Relaxed structures: R-3c Fe2O3(01-12) on Fd-3m Si(110)

3 cells of Fe2O3(01-12) on 4 of Si(110), with [01-1-1] along [001]; the film is strained by +2.6% and +0.6% in the plane and −1.5% along its normal. The learned potential PET-MAD placed the film on the substrate, for up to three pairs of terminations. DFT then relaxed up to 6 Å on each side of the interface, with the rest of the substrate held and the rest of the film rigid, and the same atoms of each slab alone.

The interface (72 Fe, 8 H, 108 O and 96 Si atoms), relaxed in r2SCAN+rVV10:
284
Lattice="0 5.431 0 -15.3612 0 0 0 0 57.6" pbc="T T F"
H -15.353 2.223 6.676
H -11.513 2.223 6.676
H -7.673 2.223 6.676
H -3.832 2.223 6.676
H -13.43 4.58 6.676
H -9.589 4.58 6.676
H -5.749 4.58 6.676
H -1.909 4.58 6.676
Si -13.434 0.02 7.891
Si -9.593 0.02 7.891
Si -5.753 0.02 7.891
Si -1.913 0.02 7.891
Si -15.353 1.355 7.893
Si -11.513 1.355 7.893
Si -7.672 1.355 7.893
Si -3.832 1.355 7.893
Si -15.355 2.723 9.792
Si -11.515 2.723 9.792
Si -7.675 2.723 9.792
Si -3.834 2.723 9.792
Si -13.434 4.077 9.791
Si -9.594 4.077 9.791
Si -5.754 4.077 9.791
Si -1.913 4.077 9.791
Si -13.439 0.004 11.706
Si -9.598 0.004 11.706
Si -5.758 0.004 11.706
Si -1.918 0.004 11.706
Si -15.357 1.359 11.704
Si -11.517 1.359 11.704
Si -7.677 1.359 11.704
Si -3.836 1.359 11.704
Si -11.521 2.716 13.619
Si -7.681 2.716 13.619
Si -3.84 2.716 13.619
Si 0 2.716 13.619
Si -13.441 4.073 13.619
Si -9.601 4.073 13.619
Si -5.76 4.073 13.619
Si -1.92 4.073 13.619
Si -13.441 0 15.539
Si -9.601 0 15.539
Si -5.76 0 15.539
Si -1.92 0 15.539
Si -11.521 1.358 15.539
Si -7.681 1.358 15.539
Si -3.84 1.358 15.539
Si 0 1.358 15.539
Si -11.521 2.716 17.459
Si -7.681 2.716 17.459
Si -3.84 2.716 17.459
Si 0 2.716 17.459
Si -13.441 4.073 17.459
Si -9.601 4.073 17.459
Si -5.76 4.073 17.459
Si -1.92 4.073 17.459
Si -13.441 0 19.38
Si -9.601 0 19.38
Si -5.76 0 19.38
Si -1.92 0 19.38
Si -11.521 1.358 19.38
Si -7.681 1.358 19.38
Si -3.84 1.358 19.38
Si 0 1.358 19.38
Si -11.521 2.716 21.3
Si -7.681 2.716 21.3
Si -3.84 2.716 21.3
Si 0 2.716 21.3
Si -13.441 4.073 21.3
Si -9.601 4.073 21.3
Si -5.76 4.073 21.3
Si -1.92 4.073 21.3
Si -13.441 0 23.22
Si -9.601 0 23.22
Si -5.76 0 23.22
Si -1.92 0 23.22
Si -11.521 1.358 23.22
Si -7.681 1.358 23.22
Si -3.84 1.358 23.22
Si 0 1.358 23.22
Si -11.508 2.715 25.135
Si -0.029 2.675 25.143
Si -13.464 4.021 25.104
Si -1.925 4.035 25.118
Si -7.696 2.693 25.161
Si -3.846 2.693 25.157
Si -5.78 4.047 25.163
Si -9.589 4.085 25.177
Si -3.814 1.234 27.019
Si -11.544 1.276 26.99
Si -0.058 1.29 27.047
Si -13.48 5.413 26.967
Si -5.784 0.001 27.075
Si -7.681 1.378 27.135
Si -1.931 5.282 27.097
Si -9.592 5.404 27.148
Si -11.668 2.624 28.85
Si -13.458 4.117 28.873
Si -3.933 2.493 28.957
Si -15.281 2.65 28.958
Si -7.666 2.782 29.026
Si -9.749 3.909 29.009
Si -2.045 3.921 29.042
Si -5.664 4.039 28.965
O -15.085 1.75 30.347
O -4.337 1.667 30.382
O -10.063 4.535 30.507
O -5.286 4.483 30.555
Fe -3.44 5.194 31.006
O -9.428 1.664 31.064
Fe -6.179 2.379 31.101
O -0.24 4.382 31.141
Fe -11.247 2.138 31.244
Fe -13.819 4.946 31.169
Fe -1.067 2.638 31.403
Fe -8.679 5.392 31.45
O -12.366 0.729 31.821
O -7.03 0.926 31.895
O -2.111 1.033 31.861
O -12.77 3.459 31.863
O -7.62 3.757 31.88
O -2.682 3.69 31.964
Fe -3.606 2.185 32.749
Fe -8.693 2.422 32.718
Fe -11.349 4.744 32.743
Fe -6.068 4.871 32.708
Fe -1.025 5.101 32.743
Fe -13.785 2.076 32.782
O -4.385 0.285 33.012
O -5.354 2.968 32.978
O -14.588 0.263 33.09
O -10.523 2.925 33.059
O -9.563 0.056 33.152
O -0.188 2.788 33.152
O -7.92 2.044 34.431
O -6.926 4.75 34.447
O -12.999 2.022 34.486
O -2.79 2.037 34.469
O -12.085 4.735 34.478
O -1.808 4.768 34.454
Fe -8.695 0.067 34.825
Fe -3.59 0.072 34.792
Fe -6.149 2.788 34.794
Fe -1.023 2.786 34.84
Fe -13.833 0.057 34.865
Fe -11.248 2.771 34.866
O -4.577 4.024 35.544
O -10.261 1.3 35.58
O -5.156 1.315 35.554
O -0.022 1.309 35.601
O -14.824 4.018 35.578
O -9.705 4.019 35.586
Fe -13.821 2.563 36.327
Fe -8.701 2.563 36.327
Fe -3.581 2.563 36.327
Fe -11.268 5.278 36.329
Fe -6.147 5.278 36.329
Fe -1.027 5.278 36.329
O -13.061 0.556 36.681
O -7.941 0.556 36.681
O -2.821 0.556 36.681
O -12.028 3.273 36.681
O -6.907 3.273 36.681
O -1.787 3.273 36.681
O -14.588 2.452 38.086
O -9.467 2.452 38.086
O -4.347 2.452 38.086
O -10.502 5.17 38.087
O -5.381 5.17 38.087
O -0.261 5.17 38.087
Fe -13.827 0.448 38.44
Fe -8.707 0.448 38.44
Fe -3.586 0.448 38.44
Fe -11.261 3.162 38.44
Fe -6.141 3.162 38.44
Fe -1.021 3.162 38.44
O -12.307 1.702 39.185
O -7.186 1.702 39.185
O -2.066 1.702 39.185
O -12.782 4.417 39.185
O -7.661 4.417 39.185
O -2.541 4.417 39.185
Fe -11.261 0.241 39.928
Fe -6.141 0.241 39.928
Fe -1.02 0.241 39.928
Fe -13.828 2.956 39.929
Fe -8.708 2.956 39.929
Fe -3.587 2.956 39.929
O -14.588 0.951 40.282
O -9.467 0.951 40.282
O -4.347 0.951 40.282
O -10.501 3.665 40.282
O -5.381 3.665 40.282
O -0.26 3.665 40.282
O -12.027 0.13 41.686
O -6.907 0.13 41.686
O -1.787 0.13 41.686
O -13.062 2.848 41.687
O -7.941 2.848 41.687
O -2.821 2.848 41.687
Fe -13.822 0.84 42.04
Fe -8.701 0.84 42.04
Fe -3.581 0.84 42.04
Fe -11.267 3.557 42.04
Fe -6.147 3.557 42.04
Fe -1.026 3.557 42.04
O -15.342 2.095 42.786
O -10.222 2.095 42.786
O -5.101 2.095 42.786
O -14.867 4.812 42.786
O -9.747 4.812 42.786
O -4.626 4.812 42.786
Fe -11.268 0.635 43.53
Fe -6.147 0.635 43.53
Fe -1.027 0.635 43.53
Fe -13.821 3.351 43.529
Fe -8.701 3.351 43.529
Fe -3.581 3.351 43.529
O -13.061 1.344 43.883
O -7.941 1.344 43.883
O -2.821 1.344 43.883
O -12.028 4.061 43.883
O -6.907 4.061 43.883
O -1.787 4.061 43.883
O -10.502 0.527 45.288
O -5.381 0.527 45.288
O -0.261 0.527 45.288
O -14.588 3.24 45.287
O -9.467 3.24 45.287
O -4.347 3.24 45.287
Fe -13.827 1.236 45.641
Fe -8.707 1.236 45.641
Fe -3.586 1.236 45.641
Fe -11.261 3.95 45.641
Fe -6.141 3.95 45.641
Fe -1.021 3.95 45.641
O -12.307 2.491 46.387
O -7.186 2.491 46.387
O -2.066 2.491 46.387
O -12.782 5.205 46.387
O -7.661 5.205 46.387
O -2.541 5.205 46.387
Fe -11.278 1.004 47.088
Fe -6.157 1.004 47.088
Fe -1.037 1.004 47.088
Fe -13.811 3.718 47.09
Fe -8.691 3.718 47.09
Fe -3.57 3.718 47.09
O -14.626 1.731 47.468
O -9.505 1.731 47.468
O -4.385 1.731 47.468
O -10.461 4.447 47.467
O -5.34 4.447 47.467
O -0.22 4.447 47.467
O -12.085 0.843 48.79
O -6.964 0.843 48.79
O -1.844 0.843 48.79
O -13 3.559 48.79
O -7.88 3.559 48.79
O -2.759 3.559 48.79
Fe -13.895 1.575 49.245
Fe -8.774 1.575 49.245
Fe -3.654 1.575 49.245
Fe -11.192 4.293 49.244
Fe -6.072 4.293 49.244
Fe -0.951 4.293 49.244
O -14.786 0.024 50.027
O -9.665 0.024 50.027
O -4.545 0.024 50.027
O -10.3 2.741 50.028
O -5.18 2.741 50.028
O -0.059 2.741 50.028
Fe -11.485 1.315 50.551
Fe -6.365 1.315 50.551
Fe -1.245 1.315 50.551
Fe -13.6 4.029 50.551
Fe -8.479 4.029 50.551
Fe -3.359 4.029 50.551
O -13.083 2.219 50.978
O -7.962 2.219 50.978
O -2.842 2.219 50.978
O -12.003 4.936 50.978
O -6.883 4.936 50.978
O -1.762 4.936 50.978

The strained slab of R-3c Fe2O3(01-12) alone (72 Fe and 108 O atoms), relaxed in r2SCAN+rVV10:
180
Lattice="0 5.431 0 -15.3612 0 0 0 0 33.6" pbc="T T F"
O -9.526 1.45 6.735
O -14.647 1.45 6.735
O -4.406 1.451 6.735
O -10.468 4.165 6.735
O -5.348 4.166 6.735
O -0.227 4.166 6.735
Fe -11.06 2.411 7.153
Fe -5.94 2.411 7.153
Fe -0.819 2.411 7.153
Fe -14.055 5.127 7.153
Fe -8.934 5.126 7.153
Fe -3.814 5.127 7.153
O -12.263 0.923 7.697
O -7.142 0.923 7.698
O -2.022 0.923 7.698
O -12.852 3.639 7.698
O -7.732 3.639 7.697
O -2.611 3.639 7.698
Fe -13.734 2.137 8.485
Fe -8.613 2.137 8.485
Fe -3.493 2.137 8.485
Fe -11.381 4.852 8.485
Fe -6.261 4.853 8.485
Fe -1.14 4.853 8.485
O -14.677 0.059 8.957
O -9.556 0.058 8.956
O -4.436 0.059 8.957
O -10.438 2.774 8.957
O -5.317 2.775 8.957
O -0.197 2.774 8.957
O -13.034 1.947 10.264
O -7.913 1.947 10.264
O -2.793 1.947 10.264
O -12.081 4.663 10.264
O -6.961 4.663 10.264
O -1.84 4.662 10.264
Fe -11.27 2.685 10.65
Fe -6.15 2.685 10.65
Fe -1.029 2.685 10.651
Fe -13.844 5.4 10.65
Fe -8.724 5.4 10.65
Fe -3.604 5.4 10.65
O -10.277 1.214 11.409
O -5.157 1.214 11.409
O -0.037 1.214 11.409
O -14.837 3.93 11.409
O -9.717 3.93 11.409
O -4.597 3.93 11.409
Fe -13.834 2.464 12.132
Fe -8.714 2.464 12.132
Fe -3.593 2.464 12.132
Fe -11.281 5.178 12.134
Fe -6.16 5.178 12.134
Fe -1.04 5.178 12.134
O -13.074 0.456 12.486
O -7.954 0.456 12.486
O -2.833 0.456 12.486
O -12.04 3.174 12.486
O -6.92 3.174 12.486
O -1.8 3.174 12.486
O -14.6 2.353 13.891
O -9.48 2.353 13.891
O -4.359 2.353 13.891
O -10.514 5.071 13.891
O -5.394 5.071 13.891
O -0.273 5.071 13.891
Fe -13.84 0.348 14.245
Fe -8.719 0.348 14.245
Fe -3.599 0.348 14.245
Fe -11.274 3.062 14.245
Fe -6.154 3.062 14.245
Fe -1.033 3.062 14.245
O -12.32 1.603 14.99
O -7.199 1.603 14.99
O -2.079 1.603 14.99
O -12.794 4.318 14.99
O -7.674 4.318 14.99
O -2.554 4.318 14.99
Fe -11.274 0.142 15.733
Fe -6.154 0.142 15.733
Fe -1.033 0.142 15.733
Fe -13.841 2.857 15.734
Fe -8.72 2.857 15.734
Fe -3.6 2.857 15.734
O -14.601 0.852 16.087
O -9.48 0.852 16.087
O -4.36 0.852 16.087
O -10.514 3.566 16.087
O -5.394 3.566 16.087
O -0.273 3.566 16.087
O -12.04 0.031 17.491
O -6.92 0.031 17.491
O -1.799 0.031 17.491
O -13.074 2.749 17.492
O -7.954 2.749 17.492
O -2.834 2.749 17.492
Fe -13.834 0.741 17.845
Fe -8.714 0.741 17.845
Fe -3.594 0.741 17.845
Fe -11.28 3.458 17.845
Fe -6.159 3.458 17.845
Fe -1.039 3.458 17.845
O -15.355 1.996 18.591
O -10.234 1.996 18.591
O -5.114 1.996 18.591
O -14.88 4.713 18.591
O -9.759 4.713 18.591
O -4.639 4.713 18.591
Fe -11.281 0.535 19.335
Fe -6.16 0.535 19.335
Fe -1.04 0.535 19.335
Fe -13.834 3.252 19.334
Fe -8.714 3.252 19.334
Fe -3.593 3.252 19.334
O -13.074 1.244 19.688
O -7.954 1.244 19.688
O -2.833 1.244 19.688
O -12.04 3.962 19.688
O -6.92 3.962 19.688
O -1.8 3.962 19.688
O -10.514 0.428 21.093
O -5.394 0.428 21.093
O -0.273 0.428 21.093
O -14.6 3.141 21.092
O -9.48 3.141 21.092
O -4.359 3.141 21.092
Fe -13.84 1.137 21.446
Fe -8.72 1.137 21.446
Fe -3.599 1.137 21.446
Fe -11.274 3.85 21.446
Fe -6.154 3.85 21.446
Fe -1.033 3.85 21.446
O -12.32 2.392 22.192
O -7.199 2.392 22.192
O -2.079 2.392 22.192
O -12.794 5.106 22.192
O -7.674 5.106 22.192
O -2.554 5.106 22.192
Fe -11.29 0.904 22.893
Fe -6.17 0.904 22.893
Fe -1.05 0.904 22.893
Fe -13.824 3.619 22.895
Fe -8.703 3.619 22.895
Fe -3.583 3.619 22.895
O -14.638 1.632 23.273
O -9.518 1.632 23.273
O -4.398 1.632 23.273
O -10.473 4.348 23.272
O -5.353 4.348 23.272
O -0.233 4.348 23.272
O -12.097 0.744 24.595
O -6.977 0.744 24.595
O -1.857 0.744 24.595
O -13.013 3.46 24.595
O -7.893 3.46 24.595
O -2.772 3.46 24.595
Fe -13.908 1.476 25.049
Fe -8.787 1.476 25.049
Fe -3.667 1.476 25.049
Fe -11.205 4.194 25.049
Fe -6.084 4.194 25.049
Fe -0.964 4.194 25.049
O -10.313 2.642 25.832
O -5.193 2.642 25.832
O -0.072 2.642 25.832
O -14.798 5.355 25.832
O -9.678 5.355 25.832
O -4.558 5.355 25.832
Fe -11.498 1.216 26.356
Fe -6.378 1.216 26.356
Fe -1.257 1.216 26.356
Fe -13.613 3.93 26.357
Fe -8.492 3.93 26.357
Fe -3.372 3.93 26.357
O -13.095 2.119 26.784
O -7.975 2.119 26.784
O -2.854 2.119 26.784
O -12.016 4.837 26.783
O -6.896 4.837 26.783
O -1.775 4.837 26.783
